Relaxed surfaces of Zn3CdMgO5 (Pna21)

Miller indices refer to the conventional cell with roughly a = 5.8 Å, b = 16.6 Å, c = 5.3 Å. A slab's termination, or an adsorbate's site, needn't be the most stable one. Unless it was free, the lattice is the bulk crystal's, which may come from another functional.

A (010) slab (4 Cd, 4 Mg, 20 O and 12 Zn atoms), relaxed in r2SCAN:
40
Lattice="5.2923 0 0 0 5.7304 0 0 0 29.6189" pbc="T T F"
O 4.575 1.924 7.167
O 1.935 3.821 7.392
Zn 2.768 2.159 7.551
Zn 0.111 3.551 7.563
Cd 5.269 0.906 8.947
Mg 2.633 4.774 8.922
O 2.192 0.954 8.987
O 4.583 4.569 9.012
O 1.956 3.801 10.501
Zn 2.643 1.964 10.651
Zn 5.283 3.788 10.702
O 4.611 1.946 10.798
O 1.962 1.143 12.298
Cd 2.621 4.781 12.329
Mg 0 1.013 12.375
O 4.852 4.809 12.354
Zn 2.65 1.919 13.969
O 4.63 1.927 14.001
Zn 5.275 3.807 14.022
O 1.96 3.746 14.135
O 1.96 0.881 15.484
Zn 5.275 0.941 15.596
Zn 2.65 4.784 15.649
O 4.63 4.792 15.618
Mg 0 3.878 17.244
Cd 2.621 1.916 17.29
O 4.852 1.944 17.265
O 1.962 4.008 17.321
O 4.611 4.811 18.82
Zn 5.283 0.923 18.917
Zn 2.643 4.829 18.968
O 1.956 0.936 19.118
O 4.583 1.704 20.607
O 2.192 3.819 20.632
Mg 2.633 1.908 20.697
Cd 5.269 3.771 20.672
Zn 0.111 0.686 22.055
Zn 2.768 5.025 22.068
O 1.935 0.956 22.227
O 4.575 4.789 22.452

A (110) slab (8 Cd, 8 Mg, 40 O and 24 Zn atoms), relaxed in r2SCAN:
80
Lattice="5.2923 0 0 0 17.5494 0 0 0 25.6115" pbc="T T F"
O 1.952 14.133 7.3
Zn 0.118 14.256 7.494
O 4.582 15.923 7.637
Zn 2.741 15.727 7.844
O 1.916 2.139 8.256
O 1.963 11.049 8.268
Zn 0.095 2.399 8.543
Mg 2.649 12.807 8.525
O 4.606 12.779 8.491
Zn 0.154 11.077 8.61
Cd 2.67 4.066 8.661
O 4.782 4.167 8.735
O 1.952 7.555 9.323
Zn 5.281 16.695 9.269
O 1.962 16.633 9.373
O 4.58 0.953 9.523
Mg 2.623 0.928 9.584
Cd 2.636 9.571 9.621
Zn 0.179 7.868 9.779
O 4.841 9.694 9.829
O 2.216 13.493 10.403
Mg 5.271 4.805 10.504
Cd 5.277 13.537 10.521
O 1.935 4.727 10.623
Zn 2.628 6.551 10.824
Zn 2.624 15.405 10.8
O 4.603 15.582 10.8
O 4.598 6.617 10.924
O 2.182 1.53 11.444
Cd 5.246 1.572 11.541
Mg 0.006 10.314 11.685
O 1.973 10.367 11.674
Zn 2.62 3.416 11.915
O 4.584 3.621 11.914
Zn 2.629 12.208 11.866
O 4.607 12.103 12.018
O 1.933 7.289 12.526
O 1.968 15.98 12.576
Zn 5.273 15.969 12.619
Zn 5.258 7.21 12.726
Zn 2.611 0.275 12.886
Zn 2.627 9.065 12.993
O 4.614 9.054 13.035
O 4.58 0.195 13.086
O 1.961 12.931 13.594
O 1.938 3.864 13.697
Zn 5.266 4.069 13.696
Zn 5.275 12.826 13.745
Mg 2.652 14.72 13.926
O 4.619 14.667 13.938
Cd 2.6 5.912 14.071
O 4.829 5.955 14.167
O 1.952 0.868 14.688
Zn 5.274 0.934 14.787
O 1.957 9.452 14.811
Zn 5.27 9.629 14.812
O 4.581 2.757 14.988
Mg 2.625 2.679 15.107
Cd 2.631 11.497 15.09
O 4.862 11.54 15.209
O 2.195 15.34 15.783
Zn 2.825 17.165 15.833
Mg 5.269 6.557 16.028
Cd 5.283 15.463 15.991
O 1.934 6.531 16.089
O 4.608 8.4 16.239
Zn 2.634 8.339 16.343
O 4.598 17.479 16.288
O 2.136 3.317 16.877
Cd 0.024 3.419 16.95
Zn 2.8 13.956 17.002
Zn 2.741 5.085 17.069
Mg 0.003 12.227 17.087
O 1.96 12.254 17.12
O 4.609 13.985 17.344
O 4.562 5.345 17.355
Zn 0.095 9.307 17.768
O 1.936 9.111 17.974
Zn 2.765 10.778 18.117
O 4.598 10.901 18.311

A (100) slab (8 Cd, 8 Mg, 40 O and 24 Zn atoms), relaxed in r2SCAN:
80
Lattice="5.2923 0 0 0 16.5875 0 0 0 24.1149" pbc="T T F"
O 1.957 4.81 7.135
O 1.97 8.44 7.261
O 2.207 14.905 7.323
O 1.95 1.628 7.438
O 1.969 11.64 7.402
Cd 0.105 14.912 7.461
Mg 0.088 1.731 7.61
Zn 0.175 8.291 7.612
Zn 0.153 11.559 7.64
Zn 0.195 4.924 7.675
Zn 2.619 3.286 8.101
Cd 2.644 6.602 8.067
O 4.598 9.911 8.101
Mg 2.652 10.003 8.124
Zn 2.606 13.244 8.208
Zn 2.609 16.582 8.178
O 4.59 0.137 8.288
O 4.597 3.352 8.296
O 4.835 6.613 8.327
O 4.584 13.117 8.324
O 1.93 3.48 10.011
O 2.204 9.98 10.104
O 1.934 16.44 10.09
Zn 5.273 0.011 10.166
Zn 5.265 3.36 10.225
O 1.954 13.257 10.161
Zn 5.284 13.289 10.196
Mg 0.002 6.582 10.278
O 1.961 6.653 10.258
Cd 5.282 9.962 10.261
Cd 2.59 1.68 11.046
Zn 2.623 4.987 11.045
Mg 2.619 14.882 11.032
O 4.583 14.951 10.954
O 4.822 1.68 11.14
O 4.604 4.96 11.139
Zn 2.623 8.304 11.062
Zn 2.604 11.656 11.079
O 4.591 8.138 11.195
O 4.583 11.774 11.218
O 1.937 4.814 12.896
O 1.945 8.449 12.919
Zn 5.25 4.931 13.036
O 1.958 11.628 12.976
O 2.176 14.908 12.975
Mg 5.266 1.705 13.083
Zn 5.269 8.284 13.052
Zn 5.269 11.6 13.07
Cd 5.236 14.907 13.069
O 1.937 1.636 13.161
Mg 2.648 10.006 13.837
Zn 2.638 3.298 13.919
Cd 2.636 6.626 13.854
O 4.607 9.935 13.857
Zn 2.619 13.227 13.89
Zn 2.627 16.576 13.949
O 4.58 0.148 14.025
O 4.6 3.331 13.954
O 4.85 6.608 14.01
O 4.577 13.108 14.104
O 1.938 3.471 15.791
O 2.189 9.974 15.788
O 1.951 13.235 15.818
O 1.943 16.45 15.827
Zn 5.255 0.005 15.937
Zn 5.252 3.343 15.907
Mg 0.006 6.584 15.991
O 1.952 6.676 16.014
Cd 5.29 9.985 16.048
Zn 5.265 13.301 16.014
Zn 2.842 11.663 16.44
Zn 2.8 5.028 16.475
Zn 2.821 8.297 16.503
Mg 2.734 14.857 16.505
Cd 2.751 1.675 16.654
O 4.615 4.947 16.713
O 4.596 14.96 16.677
O 4.853 1.683 16.792
O 4.616 8.148 16.854
O 4.603 11.777 16.98

A (120) slab (12 Cd, 12 Mg, 60 O and 36 Zn atoms), relaxed in r2SCAN:
120
Lattice="5.2923 0 0 0 20.1616 0 0 0 28.2315" pbc="T T F"
O 1.954 12.457 7.323
Cd 2.744 14.422 7.266
O 4.84 14.599 7.276
Cd 2.69 8.893 7.701
O 4.798 9.022 7.732
Zn 0.166 12.88 7.68
O 1.922 6.943 7.882
Zn 0.101 7.273 8.07
O 4.578 3.207 8.22
O 1.941 1.389 8.388
Zn 0.098 1.548 8.54
Zn 2.739 3.071 8.488
O 4.613 17.572 8.739
Mg 0.008 15.786 8.751
O 1.976 15.798 8.801
Zn 2.78 17.524 8.956
Zn 2.64 11.877 9.054
O 4.608 11.959 9.148
Mg 5.281 10.118 9.264
O 4.582 6.173 9.42
O 1.947 10.082 9.398
Mg 2.626 6.163 9.505
Zn 5.28 4.355 9.61
O 1.958 4.33 9.746
O 4.606 0.402 9.894
Mg 2.647 0.479 9.937
Zn 5.285 18.724 10.102
O 1.962 18.821 10.081
O 1.953 13.084 10.477
Zn 2.659 14.906 10.469
O 4.638 14.945 10.48
Zn 5.268 13.082 10.666
Zn 2.629 9.184 11.012
O 4.595 9.375 10.951
O 2.194 7.248 11.139
Cd 5.256 7.306 11.196
O 4.6 3.689 11.378
Zn 2.622 3.551 11.456
O 2.209 1.596 11.553
Cd 5.268 1.618 11.62
O 4.856 17.956 11.946
O 1.96 15.855 12.032
Zn 5.267 16.017 12.029
Cd 2.632 17.937 11.993
Cd 2.614 12.192 12.363
O 4.844 12.262 12.413
Zn 5.277 10.318 12.526
O 1.95 10.128 12.599
Zn 2.613 6.47 12.917
O 1.969 4.598 13.002
Zn 5.282 4.569 12.986
O 4.593 6.409 13.068
Zn 2.636 0.826 13.327
O 4.598 0.672 13.462
Mg 5.288 19.012 13.56
O 1.952 19.169 13.647
Zn 2.644 15.205 13.763
O 4.624 15.262 13.759
Mg 5.288 13.411 13.961
O 4.607 9.414 14.145
O 1.96 13.388 14.087
Mg 2.642 9.39 14.27
O 1.978 7.54 14.472
Zn 5.29 7.597 14.468
O 4.598 3.632 14.585
Mg 2.642 3.789 14.672
O 1.952 1.968 14.77
Zn 5.282 1.814 14.905
O 1.947 16.392 15.164
Zn 2.636 18.232 15.245
O 4.615 18.204 15.23
Zn 5.259 16.332 15.314
O 4.596 12.674 15.633
Zn 2.631 12.484 15.705
O 2.198 10.539 15.819
Cd 5.26 10.61 15.868
Cd 5.279 4.865 16.239
Zn 2.621 6.785 16.203
O 4.606 6.946 16.2
O 2.21 4.845 16.285
Cd 2.621 1.022 16.611
O 4.855 1.044 16.679
Zn 5.268 19.251 16.775
O 1.954 19.113 16.853
Cd 2.609 15.496 17.035
O 4.84 15.554 17.092
Zn 5.275 13.618 17.22
O 1.949 13.426 17.281
Zn 2.622 9.719 17.566
Zn 0.013 7.896 17.763
O 1.992 7.857 17.752
O 4.599 9.717 17.755
Zn 2.639 4.078 18.129
O 4.608 3.98 18.15
Mg 0.001 2.161 18.295
O 1.96 2.238 18.338
O 4.604 18.472 18.485
Zn 2.634 18.446 18.622
Mg 5.272 16.638 18.727
O 4.593 12.719 18.833
O 1.936 16.628 18.811
Mg 2.635 12.684 18.967
O 1.962 10.843 19.084
Zn 5.286 10.925 19.178
Zn 0.134 5.278 19.276
O 4.623 7.004 19.43
O 1.967 5.23 19.493
Mg 2.654 7.016 19.48
Zn 2.744 1.092 19.692
Zn 0.093 19.73 19.744
O 4.587 1.251 19.844
O 1.932 19.594 20.012
Zn 2.747 15.529 20.162
O 4.569 15.859 20.349
O 2.152 13.78 20.499
Cd 0.044 13.909 20.53
Zn 2.812 9.921 20.552
O 4.601 10.345 20.908
O 2.194 8.203 20.956
Cd 0.098 8.379 20.965

A (150) slab (16 Cd, 16 Mg, 80 O and 48 Zn atoms), relaxed in r2SCAN:
160
Lattice="5.2923 0 0 0 33.1069 0 0 0 24.1857" pbc="T T F"
O 4.61 19.136 7.195
O 4.618 25.475 7.177
O 4.583 29.067 7.161
O 4.608 15.533 7.263
O 4.629 2.481 7.377
O 4.618 5.774 7.449
O 4.845 9.081 7.428
Mg 2.752 15.68 7.442
O 4.855 32.291 7.386
Cd 2.752 9.063 7.471
O 4.613 12.323 7.471
O 4.612 22.291 7.49
Mg 2.78 25.531 7.545
Cd 2.767 32.207 7.458
Zn 2.819 2.465 7.676
Zn 2.791 5.715 7.678
Zn 2.795 12.432 7.693
Zn 2.825 19.075 7.676
Zn 2.825 28.9 7.697
Zn 2.79 22.306 7.773
O 1.933 4.085 8.134
O 1.946 14.08 8.108
Cd 5.27 17.343 8.149
Zn 5.275 23.965 8.127
Cd 5.271 27.271 8.11
Zn 5.266 30.573 8.135
Mg 0.008 0.875 8.189
Zn 5.254 4.111 8.157
Zn 5.254 7.4 8.239
Zn 5.259 13.985 8.16
O 2.194 17.348 8.246
Zn 5.279 20.637 8.17
Mg 0 10.74 8.301
O 1.966 20.661 8.332
O 1.966 23.953 8.299
O 2.182 27.201 8.305
O 1.958 0.899 8.351
O 1.939 7.276 8.351
O 1.953 10.857 8.363
O 1.937 30.441 8.378
O 4.583 0.906 10.048
O 4.58 24.122 10.041
O 4.576 30.422 10.045
O 4.584 20.474 10.102
Zn 2.633 0.763 10.247
O 4.829 4.143 10.201
Zn 2.639 7.42 10.231
O 4.599 7.448 10.181
Zn 2.649 10.713 10.24
O 4.617 10.725 10.206
Cd 2.626 14.028 10.246
O 4.842 14.033 10.203
Zn 2.647 17.363 10.232
Mg 2.631 20.623 10.222
Zn 2.622 24.013 10.227
Mg 2.625 30.493 10.248
Cd 2.617 4.087 10.28
O 4.599 17.291 10.304
Zn 2.634 27.255 10.283
O 4.6 27.263 10.281
O 1.935 9.067 10.996
O 1.943 19.005 11.025
Zn 5.254 2.427 11.073
Mg 5.264 5.847 11.09
Zn 5.245 9.072 11.078
Zn 5.254 12.347 11.134
Zn 5.262 18.938 11.109
O 2.179 22.309 11.115
Cd 5.238 22.324 11.056
O 1.96 25.619 11.139
Zn 5.267 25.616 11.089
Zn 5.268 28.913 11.079
O 2.174 32.176 11.146
Cd 5.235 32.22 11.09
Mg 5.275 15.69 11.176
O 1.944 15.839 11.236
O 1.959 28.886 11.159
O 1.928 2.28 11.254
O 1.931 5.905 11.254
O 1.943 12.226 11.252
O 4.577 2.27 12.932
O 4.575 5.895 12.932
O 4.589 29.056 12.934
O 4.82 9.105 13.039
O 4.606 12.395 13.026
O 4.606 15.663 13.047
O 4.59 25.442 12.95
Mg 2.629 25.591 13.01
Mg 2.618 2.328 13.095
Zn 2.608 5.748 13.113
Cd 2.589 9.061 13.095
Zn 2.622 12.368 13.107
Zn 2.621 15.665 13.097
Cd 2.592 18.958 13.13
O 4.825 18.972 13.071
Zn 2.616 22.343 13.076
Zn 2.608 28.935 13.051
Zn 2.599 32.21 13.108
O 4.589 22.277 13.161
O 4.581 32.215 13.19
Cd 5.263 4.088 13.906
Zn 5.279 7.412 13.938
Mg 5.271 10.789 13.938
O 1.954 14.019 13.905
Zn 5.28 14.026 13.903
O 1.953 23.99 13.882
Cd 5.272 27.253 13.939
Zn 0.003 30.568 13.946
O 1.953 0.726 14.004
Zn 5.285 0.755 13.955
O 2.183 4.032 13.985
Zn 5.268 17.268 13.959
Mg 5.278 20.658 13.963
Zn 0.001 23.919 13.954
O 2.196 27.248 13.982
O 1.971 30.556 13.98
O 1.937 7.269 14.138
O 1.93 10.859 14.141
O 1.934 17.159 14.145
O 1.938 20.808 14.084
O 4.585 0.899 15.835
O 4.605 7.275 15.835
O 4.583 10.841 15.808
O 4.599 30.425 15.822
Zn 2.608 0.775 15.947
O 4.828 14.081 15.881
O 4.612 17.329 15.887
O 4.612 20.62 15.853
O 4.84 23.934 15.939
Mg 2.646 30.541 15.885
Zn 2.608 4.064 16.029
Mg 2.654 7.3 15.997
Zn 2.632 20.644 16.016
Cd 2.624 23.939 16.036
Zn 2.613 27.297 16.026
O 4.579 4.089 16.051
Zn 2.62 10.708 16.051
Cd 2.625 14.01 16.076
Zn 2.628 17.317 16.059
O 4.592 27.202 16.077
Zn 0.143 18.976 16.413
Zn 0.145 2.46 16.508
Zn 0.173 5.71 16.51
Zn 0.179 12.382 16.488
Zn 0.179 22.207 16.509
Zn 0.149 28.85 16.492
Mg 0.134 15.751 16.64
O 1.972 2.401 16.737
Cd 0.121 9.075 16.727
O 1.966 18.991 16.696
Mg 0.106 25.602 16.744
O 1.967 28.958 16.715
Cd 0.106 32.219 16.714
O 1.983 5.693 16.809
O 2.209 8.991 16.8
O 2.199 32.2 16.758
O 1.962 25.749 16.922
O 1.937 12.214 17.025
O 1.972 15.806 17.009
O 1.964 22.146 16.991

A (130) slab (12 Cd, 12 Mg, 60 O and 36 Zn atoms), relaxed in r2SCAN with the first 48 atoms held:
120
Lattice="5.2923 0 0 0 23.8888 0 0 0 27.667" pbc="T T F"
O 1.964 5.316 11.559
Zn 5.291 5.201 11.725
Zn 5.291 17.191 11.678
O 1.964 17.029 11.799
O 4.612 10.464 11.933
Zn 2.634 10.334 11.967
Zn 2.655 22.219 11.984
O 4.635 22.262 11.968
O 2.213 8.454 12.463
Cd 5.275 8.467 12.519
Mg 0.008 20.48 12.499
O 1.97 20.495 12.647
O 4.635 1.548 12.803
Zn 2.655 1.562 12.76
Zn 2.634 13.492 12.82
O 4.612 13.463 12.952
O 1.966 23.651 13.131
Zn 0.009 11.662 13.323
O 1.988 11.677 13.28
Zn 5.28 23.621 13.263
O 4.616 16.618 13.436
Cd 2.629 4.757 13.564
O 4.859 4.77 13.62
Mg 2.654 16.634 13.583
Zn 5.28 2.891 14.116
Zn 0.009 14.895 14.099
O 1.988 14.852 14.115
O 1.966 2.76 14.15
O 4.61 20.084 14.284
Zn 2.645 8.024 14.358
Zn 2.645 19.923 14.405
O 4.61 7.909 14.523
O 2.213 18.044 14.903
Cd 5.275 18.101 14.914
Mg 0.008 6.139 14.983
O 1.97 6.288 14.993
O 4.616 11.061 15.069
Mg 2.654 11.209 15.079
Cd 2.629 23.136 15.148
O 4.859 23.193 15.159
O 1.964 9.439 15.538
Zn 5.291 9.324 15.704
Zn 5.291 21.315 15.657
O 1.964 21.153 15.778
O 4.635 2.496 15.947
Zn 2.634 14.457 15.946
O 4.612 14.588 15.912
Zn 2.655 2.453 15.963
O 4.858 14.921 7.241
Cd 2.765 14.756 7.285
O 1.956 12.9 7.808
Zn 0.138 13.273 7.932
O 4.646 18.123 8.061
Zn 2.832 18.015 8.332
Mg 0.026 16.372 8.464
O 1.983 16.334 8.618
O 4.59 9.361 8.906
O 4.641 21.307 8.908
Zn 2.744 9.288 9.146
Zn 2.813 21.187 9.096
O 1.956 19.496 9.155
Zn 5.275 19.521 9.207
O 1.951 7.618 9.378
Zn 0.109 7.785 9.523
O 4.603 12.487 9.473
Mg 2.65 12.496 9.564
Cd 2.761 0.596 9.709
O 4.855 0.638 9.704
Zn 5.285 10.749 10.061
O 1.958 22.536 10.133
Zn 5.267 22.693 10.082
O 1.966 10.757 10.152
O 4.621 15.954 10.293
Zn 2.659 15.779 10.435
O 4.636 3.807 10.578
Zn 2.803 3.842 10.715
O 2.216 13.913 10.916
Mg 0.006 2.044 10.951
O 1.966 2.144 10.984
Cd 5.279 13.984 10.952
O 4.611 6.942 11.078
Mg 2.656 7.063 11.088
Cd 2.661 18.999 11.229
O 4.868 19.06 11.197
Cd 0.013 12.593 16.447
O 2.226 12.588 16.442
Mg 5.289 0.717 16.526
O 1.952 0.74 16.613
Zn 2.633 5.646 16.84
O 4.628 5.657 16.789
Zn 2.638 17.598 16.775
Zn 0.15 3.913 16.934
O 4.616 17.624 16.947
O 1.991 3.86 17.091
Zn 0.024 15.828 17.269
O 2.002 15.8 17.276
O 4.61 20.779 17.428
Cd 2.619 8.87 17.618
O 4.848 8.884 17.624
Mg 2.654 20.778 17.576
Zn 0.177 7.067 17.785
O 1.981 18.993 18.045
O 1.985 6.894 18.142
Zn 0.012 19.086 18.107
Zn 2.765 23.831 18.161
O 4.589 0.294 18.277
Zn 2.63 12.147 18.437
O 4.615 12.068 18.515
Mg 0.116 10.342 18.769
O 2.173 22.179 18.836
Cd 0.063 22.302 18.828
O 1.98 10.424 18.921
Mg 2.671 15.319 19.132
O 4.637 15.294 19.083
Zn 0.158 13.584 19.311
O 1.986 13.585 19.526
Zn 2.836 18.373 19.661
O 4.624 18.855 19.921
Cd 0.12 16.932 20.328
O 2.214 16.758 20.367

A (120) slab with OH added as an adsorbate (8 Cd, 1 H, 8 Mg, 41 O and 24 Zn atoms, net moment 1 μB), relaxed in r2SCAN with the first 49 atoms held:
82
Lattice="5.2923 0 0 0 20.1616 0 0 0 23.517" pbc="T T F"
O 1.941 12.456 6.035
Cd 2.733 14.421 5.993
O 4.828 14.599 5.989
Zn 0.155 12.882 6.4
Cd 2.682 8.85 6.462
O 4.79 8.982 6.493
O 1.916 6.898 6.652
Zn 0.097 7.239 6.851
O 4.573 3.229 7.049
O 1.943 1.403 7.151
Zn 0.1 1.561 7.281
Zn 2.732 3.085 7.306
O 4.611 17.583 7.45
O 1.967 15.809 7.52
Mg 5.291 15.794 7.454
Zn 2.778 17.53 7.663
Zn 2.628 11.874 7.762
O 4.596 11.958 7.866
Mg 5.271 10.116 7.998
O 1.938 10.081 8.126
O 4.578 6.164 8.223
Mg 2.621 6.144 8.286
Zn 5.277 4.355 8.458
O 4.603 0.397 8.619
O 1.956 4.318 8.588
Mg 2.646 0.479 8.696
Zn 5.284 18.718 8.825
O 1.961 18.821 8.799
O 1.935 13.103 9.169
Zn 2.643 14.926 9.201
O 4.624 14.959 9.179
Zn 5.25 13.095 9.383
O 4.582 9.394 9.694
Zn 2.617 9.196 9.753
O 2.181 7.259 9.887
Cd 5.246 7.337 9.977
O 4.604 3.685 10.235
O 2.22 1.561 10.339
Cd 5.283 1.602 10.318
Zn 2.619 3.517 10.304
Zn 5.265 16.028 10.713
Cd 2.637 17.942 10.699
O 4.866 17.984 10.678
O 1.957 15.86 10.782
Cd 2.6 12.208 11.04
O 4.827 12.286 11.13
O 1.936 10.15 11.323
Zn 5.263 10.348 11.264
Zn 2.604 6.449 11.634
O 1.931 4.614 11.774
Zn 5.263 4.636 11.796
O 4.568 6.462 11.829
Zn 2.642 0.83 12.177
O 4.61 0.777 12.276
Mg 5.292 19.107 12.322
O 4.607 15.231 12.43
O 1.964 19.151 12.392
Zn 2.636 15.193 12.557
Mg 5.276 13.406 12.728
O 1.939 13.384 12.794
O 4.61 9.39 12.903
Mg 2.638 9.398 13.014
O 1.956 7.564 13.175
O 4.468 3.744 13.29
Zn 5.275 7.561 13.329
O 1.849 1.977 13.436
Mg 2.539 3.761 13.485
Zn 5.256 1.997 13.669
Zn 0.094 16.475 13.699
Zn 2.757 17.989 13.73
O 4.597 18.155 13.857
O 1.933 16.324 13.961
Zn 2.754 12.3 14.159
O 4.574 12.642 14.354
O 2.163 10.555 14.507
Cd 0.055 10.691 14.508
Zn 2.759 6.547 14.606
O 2.058 4.883 14.993
O 4.586 6.79 14.962
Cd 5.2 4.722 15.206
O 5.14 2.5 15.573
H 0.662 2.216 16.008

A (120) slab (8 Cd, 8 Mg, 40 O and 24 Zn atoms), relaxed in r2SCAN with the first 49 atoms held:
80
Lattice="5.2923 0 0 0 20.1616 0 0 0 23.517" pbc="T T F"
O 1.941 12.456 6.035
Cd 2.733 14.421 5.993
O 4.828 14.599 5.989
Zn 0.155 12.882 6.4
Cd 2.682 8.85 6.462
O 4.79 8.982 6.493
O 1.916 6.898 6.652
Zn 0.097 7.239 6.851
O 4.573 3.229 7.049
O 1.943 1.403 7.151
Zn 0.1 1.561 7.281
Zn 2.732 3.085 7.306
O 4.611 17.583 7.45
O 1.967 15.809 7.52
Mg 5.291 15.794 7.454
Zn 2.778 17.53 7.663
Zn 2.628 11.874 7.762
O 4.596 11.958 7.866
Mg 5.271 10.116 7.998
O 1.938 10.081 8.126
O 4.578 6.164 8.223
Mg 2.621 6.144 8.286
Zn 5.277 4.355 8.458
O 4.603 0.397 8.619
O 1.956 4.318 8.588
Mg 2.646 0.479 8.696
Zn 5.284 18.718 8.825
O 1.961 18.821 8.799
O 1.935 13.103 9.169
Zn 2.643 14.926 9.201
O 4.624 14.959 9.179
Zn 5.25 13.095 9.383
O 4.582 9.394 9.694
Zn 2.617 9.196 9.753
O 2.181 7.259 9.887
Cd 5.246 7.337 9.977
O 4.604 3.685 10.235
O 2.22 1.561 10.339
Cd 5.283 1.602 10.318
Zn 2.619 3.517 10.304
Zn 5.265 16.028 10.713
Cd 2.637 17.942 10.699
O 4.866 17.984 10.678
O 1.957 15.86 10.782
Cd 2.6 12.208 11.04
O 4.827 12.286 11.13
O 1.936 10.15 11.323
Zn 5.263 10.348 11.264
Zn 2.604 6.449 11.634
O 1.978 4.586 11.837
Zn 5.289 4.618 11.815
O 4.581 6.442 11.849
O 4.607 0.723 12.219
Zn 2.638 0.827 12.19
Mg 0 19.064 12.321
O 4.602 15.227 12.429
O 1.957 19.147 12.398
Zn 2.631 15.191 12.559
Mg 5.268 13.4 12.731
O 1.932 13.38 12.794
O 4.584 9.465 12.892
Mg 2.624 9.43 13.02
O 1.95 7.587 13.151
Zn 5.274 7.672 13.254
Zn 0.132 2.012 13.354
O 4.615 3.736 13.496
O 1.966 1.961 13.567
Mg 2.646 3.751 13.562
Zn 0.085 16.459 13.711
Zn 2.747 17.982 13.736
O 4.589 18.141 13.867
O 1.926 16.314 13.969
Zn 2.742 12.308 14.167
O 4.561 12.649 14.365
O 2.144 10.564 14.525
Zn 2.8 6.663 14.617
Cd 0.035 10.698 14.556
O 2.184 4.945 15.028
Cd 0.088 5.126 15.019
O 4.587 7.09 14.981

A (120) slab with OH added as an adsorbate (8 Cd, 1 H, 8 Mg, 41 O and 24 Zn atoms, net moment 1 μB), relaxed in HSE06+D4 with the first 49 atoms held:
82
Lattice="5.2923 0 0 0 20.1616 0 0 0 23.517" pbc="T T F"
O 1.941 12.456 6.035
Cd 2.733 14.421 5.993
O 4.828 14.599 5.989
Zn 0.155 12.882 6.4
Cd 2.682 8.85 6.462
O 4.79 8.982 6.493
O 1.916 6.898 6.652
Zn 0.097 7.239 6.851
O 4.573 3.229 7.049
O 1.943 1.403 7.151
Zn 0.1 1.561 7.281
Zn 2.732 3.085 7.306
O 4.611 17.583 7.45
O 1.967 15.809 7.52
Mg 5.291 15.794 7.454
Zn 2.778 17.53 7.663
Zn 2.628 11.874 7.762
O 4.596 11.958 7.866
Mg 5.271 10.116 7.998
O 1.938 10.081 8.126
O 4.578 6.164 8.223
Mg 2.621 6.144 8.286
Zn 5.277 4.355 8.458
O 4.603 0.397 8.619
O 1.956 4.318 8.588
Mg 2.646 0.479 8.696
Zn 5.284 18.718 8.825
O 1.961 18.821 8.799
O 1.935 13.103 9.169
Zn 2.643 14.926 9.201
O 4.624 14.959 9.179
Zn 5.25 13.095 9.383
O 4.582 9.394 9.694
Zn 2.617 9.196 9.753
O 2.181 7.259 9.887
Cd 5.246 7.337 9.977
O 4.604 3.685 10.235
O 2.22 1.561 10.339
Cd 5.283 1.602 10.318
Zn 2.619 3.517 10.304
Zn 5.265 16.028 10.713
Cd 2.637 17.942 10.699
O 4.866 17.984 10.678
O 1.957 15.86 10.782
Cd 2.6 12.208 11.04
O 4.827 12.286 11.13
O 1.936 10.15 11.323
Zn 5.263 10.348 11.264
Zn 2.604 6.449 11.634
O 1.938 4.584 11.778
Zn 5.259 4.655 11.794
O 4.566 6.469 11.801
Zn 2.708 0.755 12.063
O 4.645 0.742 12.271
Mg 0.017 19.071 12.314
O 4.611 15.223 12.426
O 1.974 19.149 12.397
Zn 2.638 15.172 12.547
Mg 5.279 13.393 12.714
O 1.938 13.375 12.778
O 4.596 9.395 12.892
Mg 2.631 9.381 13.001
O 1.949 7.556 13.164
O 1.853 2.027 13.312
O 4.503 3.734 13.292
Zn 5.265 7.552 13.325
Mg 2.603 3.881 13.486
Zn 5.152 1.968 13.717
Zn 0.093 16.446 13.705
Zn 2.772 17.979 13.747
O 4.612 18.144 13.848
O 1.937 16.325 13.941
Zn 2.756 12.29 14.151
O 4.578 12.627 14.329
O 2.143 10.552 14.475
Cd 0.047 10.673 14.479
Zn 2.749 6.582 14.649
O 2.054 4.887 14.99
O 4.584 6.786 14.956
Cd 5.221 4.724 15.212
O 4.999 2.443 15.578
H 0.254 2.009 16.231

A (120) slab (8 Cd, 8 Mg, 40 O and 24 Zn atoms), relaxed in HSE06+D4 with the first 49 atoms held:
80
Lattice="5.2923 0 0 0 20.1616 0 0 0 23.517" pbc="T T F"
O 1.941 12.456 6.035
Cd 2.733 14.421 5.993
O 4.828 14.599 5.989
Zn 0.155 12.882 6.4
Cd 2.682 8.85 6.462
O 4.79 8.982 6.493
O 1.916 6.898 6.652
Zn 0.097 7.239 6.851
O 4.573 3.229 7.049
O 1.943 1.403 7.151
Zn 0.1 1.561 7.281
Zn 2.732 3.085 7.306
O 4.611 17.583 7.45
O 1.967 15.809 7.52
Mg 5.291 15.794 7.454
Zn 2.778 17.53 7.663
Zn 2.628 11.874 7.762
O 4.596 11.958 7.866
Mg 5.271 10.116 7.998
O 1.938 10.081 8.126
O 4.578 6.164 8.223
Mg 2.621 6.144 8.286
Zn 5.277 4.355 8.458
O 4.603 0.397 8.619
O 1.956 4.318 8.588
Mg 2.646 0.479 8.696
Zn 5.284 18.718 8.825
O 1.961 18.821 8.799
O 1.935 13.103 9.169
Zn 2.643 14.926 9.201
O 4.624 14.959 9.179
Zn 5.25 13.095 9.383
O 4.582 9.394 9.694
Zn 2.617 9.196 9.753
O 2.181 7.259 9.887
Cd 5.246 7.337 9.977
O 4.604 3.685 10.235
O 2.22 1.561 10.339
Cd 5.283 1.602 10.318
Zn 2.619 3.517 10.304
Zn 5.265 16.028 10.713
Cd 2.637 17.942 10.699
O 4.866 17.984 10.678
O 1.957 15.86 10.782
Cd 2.6 12.208 11.04
O 4.827 12.286 11.13
O 1.936 10.15 11.323
Zn 5.263 10.348 11.264
Zn 2.604 6.449 11.634
O 1.976 4.59 11.829
Zn 5.289 4.622 11.802
O 4.585 6.444 11.831
O 4.618 0.721 12.202
Zn 2.644 0.824 12.176
Mg 0.005 19.064 12.301
O 4.606 15.223 12.425
O 1.958 19.145 12.379
Zn 2.633 15.187 12.546
Mg 5.274 13.402 12.71
O 1.933 13.376 12.775
O 4.582 9.464 12.889
Mg 2.629 9.429 13.005
O 1.954 7.595 13.142
Zn 5.276 7.671 13.236
Zn 0.13 2.007 13.353
O 1.966 1.968 13.543
O 4.61 3.729 13.48
Mg 2.647 3.751 13.539
Zn 0.087 16.458 13.702
Zn 2.748 18 13.734
O 4.594 18.145 13.841
O 1.931 16.328 13.944
Zn 2.748 12.317 14.157
O 4.571 12.645 14.336
O 2.141 10.57 14.493
Cd 0.049 10.706 14.515
Zn 2.795 6.667 14.609
O 2.172 4.944 14.993
Cd 0.088 5.107 14.992
O 4.591 7.057 14.952
